Relaxed structures: amorphous Ge22S65Se13

A learned potential made each cell by melting and quenching, and DFT then relaxed it at 0 K.

A cell of the glass, with its volume free (Ge22S65Se13), relaxed in r2SCAN+rVV10:
100
Lattice="14.2122 0 0 0 14.2122 0 0 0 14.2122" pbc="T T T"
Ge 4.82 0.271 0.146
Ge 13.958 1.122 0.446
S 5.052 2.477 0.458
S 8.855 2.831 0.466
S 6.881 13.848 0.751
S 3.104 6.691 1.044
S 3.706 11.647 1.022
Ge 7.026 1.809 1.255
Se 1.252 2.667 1.455
S 3.244 13.601 1.48
Se 2.232 8.544 2.038
S 9.19 11.225 1.999
S 13.212 13.801 1.983
S 11.241 -0.001 2.137
S 12.39 6.611 2.304
Se 9.411 7.89 2.351
S 10.569 9.775 2.377
S 0.066 5.836 2.465
Ge 9.403 2.861 2.62
Se 5.915 9.247 2.826
S 11.25 1.781 3.242
S 7.42 2.188 3.41
S 5.95 11.356 3.484
S 9.46 4.793 3.728
Se 1.305 7.194 3.683
S 3.916 3.528 4.006
Ge 8.129 11.439 3.99
Ge 11.48 5.689 4.143
S 1.097 1.122 4.197
S 4.721 8.189 4.338
Ge 9.054 7.965 4.724
S 0.971 11.576 4.672
S 8.607 13.478 4.824
S 4.456 0.052 4.891
S 12.997 4.229 4.877
Ge 3.016 1.754 5.108
S 3.86 5.029 5.409
Ge 0.396 13.599 5.446
S 7.362 6.638 5.48
S 8.862 10.032 5.554
S 12.407 14.011 5.64
S 10.962 7.214 5.685
S 5.927 7.984 5.993
Se 9.48 2.924 6.302
Ge 11.841 3.189 6.481
Se 4.198 10.929 6.544
S 7.66 13.472 6.642
Ge 5.748 0.478 6.654
Ge 1.868 11.323 6.726
S 6.248 2.653 6.907
S 12.754 1.215 7.091
S 2.615 2.32 7.209
Ge 4.321 3.745 7.194
S 11.889 10.76 7.302
Se 1.243 13.402 7.655
S 1.243 9.482 7.812
S 9.421 2.012 8.335
S 11.196 12.384 8.342
S 12.241 4.314 8.378
S 9.229 5.756 8.63
Ge 4.886 11.858 8.592
Ge 13.463 9.963 8.699
S 4.982 14.087 8.668
S 6.904 10.962 8.879
S 4.165 4.934 9.125
S 7.277 5.3 9.069
S 12.589 7.981 9.243
Ge 10.229 3.861 9.276
S 2.467 4.131 9.882
S 10.144 11.655 9.942
Se 0.125 6.873 10.049
S 3.411 11.224 10.156
S 13.017 1.257 10.395
S 5.093 8.028 10.382
S 13.783 11.318 10.465
Ge 6.92 6.753 10.741
Ge 6.586 9.672 10.663
S 3.152 2.352 10.815
S 8.427 8.413 10.79
S 13.861 3.023 10.934
Ge 11.787 11.389 11.467
S 9.553 1.409 11.603
Se 9.91 3.593 11.605
S 0.557 7.884 11.941
Ge 4.263 11.85 12.118
Ge 11.66 0.854 12.168
Ge 1.395 2.324 12.203
S 4.457 14.086 12.194
S 6.82 5.672 12.716
S 11.372 7.988 12.665
Se 6.354 10.898 12.676
S 1.007 0.29 12.988
S 11.765 13.013 13.029
S 11.202 9.957 13.148
Se 13.286 7.179 13.423
Se 3.995 7.346 13.406
S 2.664 11.142 13.529
S 1.552 3.885 13.823
S 6.216 7.282 13.811
S 12.208 2.226 13.854

A cell of the glass, with its volume free (Ge22S65Se13), relaxed in r2SCAN+rVV10:
100
Lattice="14.083 0 0 0 14.083 0 0 0 14.083" pbc="T T T"
Ge 7.258 7.289 0.067
Se 10.405 9.171 0.06
S 9.189 1.924 0.187
S 13.423 0.747 0.307
S 13.739 8.601 0.386
Se 13.124 4.934 0.514
S 5.757 0.957 0.912
Se 3.389 9.636 0.92
S 2.445 13.754 0.893
Ge 12.674 12.84 1.169
S 1.053 1.119 1.337
S 5.075 10.955 1.381
Se 12.059 8.901 1.736
S 11.327 5.283 1.958
S 10.615 12.71 2.024
S 6.358 7.411 2.109
Ge 8.926 2.155 2.398
S 1.319 6.24 2.688
Se 0.18 11.942 2.66
Se 7.929 4.306 2.784
Ge 6.148 9.546 2.764
S 8.072 10.604 3.133
S 10.995 2.004 3.222
Se 7.587 0.386 3.321
S 11.778 4.852 3.864
S 9.297 9.106 3.907
Ge 10.779 13.968 3.873
S 4.632 2.325 3.982
S 13.923 13.692 4.022
S 2.609 2.658 4.091
Se 1.255 7.99 4.051
Ge 2.364 4.904 4.191
S 4.377 5.795 4.386
S 2.995 12.577 4.401
Se 4.861 9.165 4.738
S 4.99 12.966 4.691
S 7.673 4.148 4.976
S 11.873 6.593 4.973
S 8.89 13.97 5.032
Ge 5.453 4.019 5.225
S 8.291 8.028 5.303
S 12.353 13.288 5.277
Ge 14.008 6.794 5.647
Ge 5.42 11.131 5.901
S 0.964 4.85 5.962
S 7.511 11.458 6.598
Ge 2.4 12.507 6.58
S 0.467 11.396 6.833
S 2.193 0.602 7.027
Ge 8.233 9.417 7.097
S 4.853 4.164 7.385
S 6.79 1.025 7.559
S 13.761 7.911 7.561
S 10.414 9.342 7.628
S 3.997 11.314 7.631
S 10.377 12.686 8.101
S 8.409 5.747 8.225
S 8.01 2.483 8.345
Ge 6.716 4.297 8.594
Se 6.73 8.623 8.742
Se 5.006 0.935 8.835
S 13.267 0.202 8.921
Ge 13.979 12.155 8.877
Ge 1.399 0.461 9.121
Ge 0.302 6.428 9.118
S 13.483 4.367 9.18
S 2.534 6.2 9.212
Ge 10.699 10.815 9.267
S 9.902 0.199 9.4
S 8.143 7.19 9.626
S 11.532 4.551 9.859
S 2.209 2.37 9.964
S 12.813 10.628 9.972
S 1.791 12.534 10.038
S 7.061 12.193 10.086
S 5.783 4.754 10.581
Ge 5.892 13.951 10.74
Ge 2.306 7.366 11.107
S 3.376 9.338 11.111
S 9.525 10.213 11.084
Se 14.034 7.472 11.21
S 10.365 13.706 11.266
Ge 8.666 12.225 11.602
S 7.142 1.439 11.669
S 11.349 5.266 11.737
S 7.515 4.791 11.82
S 1.685 2.492 11.957
S 4.298 13.145 12.097
S 6.455 8.789 12.72
S 3.466 2.695 12.94
Ge 4.247 8.583 13.033
S 12.039 3.792 13.105
Se 3.273 6.421 13.053
S 12.627 11.541 13.381
Ge 3.983 0.628 13.639
Ge 7.514 0.586 13.674
S 6.767 5.091 13.666
S 7.969 12.45 13.706
S 9.469 7.185 13.834
S 0.253 10.532 13.829

A cell of the glass, with its volume free (Ge22S65Se13), relaxed in r2SCAN+rVV10:
100
Lattice="14.1875 0 0 0 14.1875 0 0 0 14.1875" pbc="T T T"
S 10.286 1.872 0.205
Ge 12.447 2.464 0.335
Se 8.405 11.442 0.405
S 6.215 5.376 0.64
Ge 8.651 9.124 0.627
S 0.718 12.08 0.717
Se 12.524 4.687 1.145
Se 12.887 11.188 1.187
S 5.798 2.116 1.254
S 13.905 1.259 1.511
Se 11.27 12.772 1.523
Se 6.645 8.412 1.695
S 10.497 8.573 1.735
S 8.35 0.025 2.176
Ge 9.625 1.854 2.337
Ge 6.586 3.934 2.328
S 9.788 6.772 2.442
S 5.549 11.391 2.541
S 4.724 13.242 2.54
Se 1.918 4.271 2.676
Se 1.156 6.449 2.973
S 8.669 3.701 3.129
S 0.881 10.097 3.425
Ge 11.559 13.612 3.743
S 11.327 1.659 3.763
S 3.042 7.341 3.801
S 3.112 13.42 3.755
S 5.489 4.824 4.143
Se 7.197 11.208 4.082
Ge 8.124 13.369 4.221
S 8.976 7.158 4.283
S 12.456 7.977 4.476
S 2.161 3.288 4.626
S 13.563 13.251 4.634
Se 11.524 10.006 4.765
S 0.37 2.271 4.943
Ge 2.235 9.092 4.881
Ge 13.653 11.034 4.891
S 5.328 1.232 5.078
Se 11.444 4.558 5.143
S 10.068 12.877 5.253
Ge 10.869 6.819 5.504
Se 4.192 10.254 5.475
S 3.893 14.086 5.609
S 7.14 0.523 5.735
S 6.341 4.046 5.826
S 7.672 5.446 6.675
S 0.976 8.833 6.728
S 14.028 2.422 6.892
S 0.525 10.839 6.861
Ge 12.457 4.035 7.207
S 10.247 7.495 7.529
Ge 4.273 9.394 7.674
S 10.715 1.301 7.769
S 13.57 5.729 8.12
S 3.793 7.241 8.077
S 6.475 9.265 8.152
S 10.157 11.658 8.236
S 8.397 12.746 8.367
S 7.187 5.542 8.648
S 7.274 1.905 8.715
S 11.17 3.08 8.796
S 3.05 2.214 8.911
Ge 11.957 7.047 8.907
S 3.169 10.944 8.91
Ge 5.843 7.311 8.996
Ge 9.051 0.592 9.098
S 4.433 3.657 9.293
S 13.032 8.951 9.458
S 10.076 10.227 9.659
S 0.734 8.282 9.844
S 1.657 2.223 10.435
Ge 5.954 2.393 10.444
S 10.774 6.153 10.593
S 3.869 10.755 10.831
S 9.809 0.561 11.206
S 5.56 7.185 11.224
S 6.964 10.686 11.169
S 4.871 0.648 11.326
Se 10.777 11.099 11.562
S 7.093 3.429 12.049
S 14.184 5.405 11.994
Ge 0.536 7.593 11.984
Ge 3.072 1.698 12.11
S 8.175 13.95 12.127
Ge 12.161 6.295 12.341
Ge 6.707 8.76 12.294
Ge 8.601 11.706 12.279
S 13.175 0.156 12.371
S 13.151 2.219 12.381
Se 2.365 10.315 12.384
S 8.697 7.992 12.894
S 12.845 8.345 12.932
S 3.495 3.731 12.983
S 2.42 8.17 13.001
S 2.633 0.174 13.682
Ge 5.591 3.548 13.718
S 10.932 5.326 13.943
Ge 0.448 14.111 14.054
S 5.46 9.15 14.164

A cell of the glass, with its volume free (Ge22S65Se13), relaxed in r2SCAN+rVV10:
100
Lattice="14.2098 0 0 0 14.2098 0 0 0 14.2098" pbc="T T T"
S 4.955 5.299 0.053
S 13.743 9.793 0.08
Se 10.413 11.327 0.283
S 0.457 0.436 0.402
S 6.798 6.003 0.669
S 6.566 11.738 0.891
S 10.134 7.169 1.062
S 0.04 2.363 1.208
Ge 11.596 13.191 1.174
S 6.704 2.195 1.266
Se 3.41 11.373 1.417
S 10.011 3.883 1.917
S 6.905 9.944 1.98
S 10.114 0.437 2.098
Ge 2.548 8.326 2.076
S 3.424 13.445 2.159
Ge 7.831 3.645 2.515
S 10.621 5.748 2.475
Se 3.009 2.958 2.621
S 1.76 10.331 2.613
S 6.9 5.667 2.698
S 1.194 6.65 2.706
S 12.887 12.539 2.891
S 0.845 2.304 3.032
S 5.274 13.838 2.978
S 4.402 7.664 3.123
S 11.328 0.969 3.692
Ge 2.928 6.252 4.079
Ge 6.718 10.5 4.159
S 7.644 2.273 4.266
S 3.467 4.092 4.416
S 11.726 13.332 4.425
S 8.303 12.014 4.553
S 11.518 8.38 4.711
S 7.324 8.527 5.027
S 4.677 10.974 4.983
Se 13.609 8.846 5.142
Ge 4.787 13.21 5.065
S 2.895 0.133 5.451
S 0.685 11.955 5.523
Ge 8.474 3.514 5.878
S 7.403 5.468 5.903
S 10.661 4.097 5.964
S 13.193 10.894 6.023
Se 2.638 7.147 6.246
S 10.75 7.617 6.463
Ge 7.727 12.546 6.637
S 6.149 14.107 6.569
S 0.801 5.984 6.677
Ge 7.802 9.077 7.15
S 11.389 2.875 7.439
S 1.38 4.151 7.411
S 10.018 9.206 7.536
Se 9.74 13.38 7.52
Ge 0.981 12.693 7.621
Se 2.718 0.108 7.651
S 7.885 2.358 7.673
Se 13.15 13.895 7.784
S 6.856 10.94 7.914
Ge 7.269 5.651 8.132
S 6.748 7.753 8.629
Ge 9.645 3.055 8.835
S 5.504 4.422 8.823
S 1.38 10.928 8.908
S 9.174 5.215 9.3
Ge 1.561 4.866 9.52
S 3.081 6.568 9.671
Ge 9.01 13.881 9.719
S 13.335 0.453 9.913
S 6.801 14.078 10.018
S 13.745 5.553 10.188
S 4.713 5.545 10.343
S 10.066 1.553 10.45
S 0.971 14.125 10.562
S 2.218 3.181 10.831
Ge 0.744 11.877 10.831
S 9.632 12.015 10.786
S 12.776 11.488 11.162
S 0.602 8.516 11.365
Se 10.943 8.348 11.848
Se 6.885 3.085 11.879
Ge 6.872 0.747 12.071
S 12.972 2.782 12.204
Ge 12.971 9.512 12.185
Ge 14.017 4.775 12.275
Se 10.18 4.631 12.453
S 2.204 11.572 12.484
Se 2.134 4.452 12.649
Ge 8.951 12.282 12.904
Ge 1.45 9.572 13.136
S 6.973 11.187 13.19
S 5.069 0.057 13.272
S 8.673 0.229 13.321
S 3.894 1.746 13.443
Ge 11.25 6.549 13.396
S 11.447 3.141 13.504
Ge 5.583 3.198 13.841
S 12.96 14.003 13.756
S 13.357 6.077 13.952
Se 3.215 8.303 14.017

A cell of the glass, with its volume free (Ge22S65Se13), relaxed in r2SCAN+rVV10:
100
Lattice="14.1485 0 0 0 14.1485 0 0 0 14.1485" pbc="T T T"
S 6.263 6.143 0.417
S 8.969 1.651 0.545
S 5.319 13.346 0.526
S 12.433 5.41 1.106
S 2.313 0.337 1.17
S 10.706 0.799 1.283
S 10.381 5.182 1.339
S 4.3 0.702 1.46
S 3.983 10.069 1.622
Se 4.722 6.538 1.936
S 1.184 6.904 1.933
S 12.57 9.256 1.886
Ge 5.368 11.768 2.148
Se 1.606 3.58 2.45
Ge 13.134 7.137 2.354
S 7.539 11.341 2.42
S 13.503 0.584 2.826
S 0.822 11.614 3.097
Ge 1.353 13.782 3.115
S 5.118 4.723 3.209
S 6.936 0.739 3.405
S 1.632 5.588 3.417
Ge 2.84 10.718 3.436
Ge 14.11 2.507 3.8
S 8.771 1.213 4.07
Se 4.33 12.453 4.164
S 12.185 3.499 4.316
S 9.454 9.03 4.32
S 12.639 7.197 4.534
Ge 7.759 10.547 4.501
S 11.076 10.207 4.576
S 5.53 1.847 4.662
S 2.469 8.952 4.756
S 2.333 0.605 4.913
S 5.372 5.423 5.062
S 7.354 6.078 5.204
S 5.907 9.526 5.223
Ge 12.905 5.215 5.546
S 0.843 1.775 5.724
Ge 8.208 0.994 6.242
S 6.625 2.586 6.217
S 8.55 11.835 6.189
Se 12.051 13.584 6.349
Ge 6.832 7.888 6.415
Se 1.402 10.006 6.383
S 0.684 4.818 6.65
S 11.254 10.206 6.693
S 7.132 13.226 6.675
S 12.726 11.538 6.943
S 11.396 5.377 7.217
S 9.784 1.913 7.515
S 8.555 8.191 7.8
S 3.978 11.812 7.751
S 0.599 6.475 7.857
S 5.35 7.235 7.979
S 2.863 10.101 8.011
S 0.902 13.668 8.141
Ge 11.035 0.224 8.329
Se 8.187 4.651 8.616
Ge 12.681 6.359 8.736
Se 4.381 0.976 8.959
Ge 7.288 6.792 9.043
S 9.682 12.817 9.123
Ge 2.906 13.262 9.077
Se 12.37 8.623 9.369
S 1.013 2.875 9.737
Ge 0.22 0.782 9.82
Se 4.153 4.711 9.847
S 12.187 1.272 9.93
S 5.566 10 10.101
Ge 3.159 2.576 10.216
Se 7.23 3.366 10.362
S 9.042 10.006 10.609
S 12.378 5.448 10.786
S 5.933 11.813 11.013
Ge 10.273 11.824 11.037
Se 9.066 2.132 11.081
Se 2.266 12.349 11.188
S 7.255 6.911 11.259
Se 12.626 11.596 11.291
Ge 12.45 7.568 11.489
Ge 5.796 8.512 11.803
S 1.079 14.129 11.752
Ge 3.993 5.426 12.149
Ge 7.73 11.014 12.092
S 3.806 7.649 12.318
S 3.666 2.193 12.393
S 0.1 8.183 12.702
S 1.879 4.97 12.786
S 10.908 8.291 12.932
S 9.164 12.527 12.877
Ge 9.885 3.038 13.135
S 12.105 2.588 13.262
S 2.078 2.977 13.379
S 5.552 4.53 13.534
S 6.771 9.572 13.524
S 12.804 11.519 13.475
S 9.61 5.238 13.596
S 11.809 0.596 13.733
Ge 12.674 9.297 13.827

A cell of the glass, with its volume free (Ge22S65Se13), relaxed in r2SCAN+rVV10:
100
Lattice="14.3677 0 0 0 14.3677 0 0 0 14.3677" pbc="T T T"
S 5.137 3.881 0.154
S 0.894 4.874 0.193
Ge 10.041 6.528 0.326
S 11.425 4.791 0.562
S 5.178 0.587 0.929
Se 13.735 11.387 1.024
Se 2.278 8.124 1.289
S 10.758 8.436 1.263
S 0.18 0.541 1.389
S 4.658 2.482 1.532
S 1.558 11.537 1.459
Ge 2.086 13.755 1.527
S 8.238 6.226 1.635
S 4.222 8.891 2.075
S 10.621 11.863 2.07
Ge 13.455 13.252 2.419
S 4.25 10.842 2.641
Ge 9.061 8.029 2.656
S 7.445 9.564 2.675
S 11.271 13.706 2.665
S 13.777 6.808 3.131
Se 2.734 4.646 3.228
S 4.748 5.631 3.212
Ge 1.649 6.787 3.176
S 3.003 14.355 3.485
S 7.524 12.929 3.664
S 10.602 10.776 3.815
S 11.127 4.35 3.932
S 0.126 3.359 4.074
Ge 8.37 10.929 4.175
Se 7.682 4.261 4.511
Ge 13.15 5.126 4.468
S 14.124 12.808 4.508
Se 3.602 11.022 4.75
Ge 1.985 12.764 4.683
S 9.715 7.699 4.776
S 2.427 7.777 4.992
Ge 9.606 5.511 5.087
Ge 4.402 6.756 5.098
S 9.862 1.074 5.247
Ge 8.201 13.989 5.503
S 5.952 8.296 5.627
Ge 8.356 2.558 5.994
S 6.628 1.107 6.145
Se 3.181 2.445 6.156
Ge 0.939 3.219 6.184
S 7.979 10.594 6.357
S 12.484 9.395 6.479
Se 0.249 9.528 6.633
S 13.145 5.529 6.675
S 2.196 13.051 6.921
S 0.788 5.31 7.003
Se 9.138 12.367 6.977
Se 13.822 1.647 7.09
S 4.467 5.683 7.086
S 9.556 5.472 7.335
S 9.598 3.456 7.671
Ge 5.304 7.66 7.688
Ge 0.585 11.683 7.676
S 12.93 12.618 7.694
S 3.64 9.055 8.346
S 11.661 9.131 8.438
Ge 3.484 2.298 8.504
S 5.377 3.343 9.085
S 4.035 0.262 9.284
S 7.797 0.466 9.264
Ge 0.015 2.115 9.325
S 11.13 0.394 9.416
S 6.7 7.544 9.422
S 2.688 7.768 9.64
S 1.884 3.276 9.716
Se 13.185 8.245 9.675
S 1.422 11.347 9.726
Ge 12.849 13.391 9.766
Ge 5.864 1.341 9.946
S 6.637 9.6 9.907
S 12.848 3.5 10.176
S 8.552 10.114 10.21
S 0.221 0.231 10.518
Ge 14.132 10.228 10.71
Ge 11.55 1.898 11.037
Se 12.368 11.699 11.344
Ge 8.379 0.98 11.357
S 9.601 2.849 11.516
S 3.442 7.947 11.529
S 6.342 1.448 12.13
S 8.79 9.942 12.32
S 2.697 9.686 12.35
S 9.442 13.638 12.368
S 9.517 6.696 12.523
S 0.696 9.428 12.635
Se 3.668 3.68 12.797
S 8.048 8.141 12.792
S 12.446 0.916 12.915
S 12.2 4.697 13.048
Se 14.045 5.942 13.067
S 1.764 3.209 13.751
S 11.08 1.433 14.272
S 3.557 14.267 14.258
S 9.572 14.27 14.269
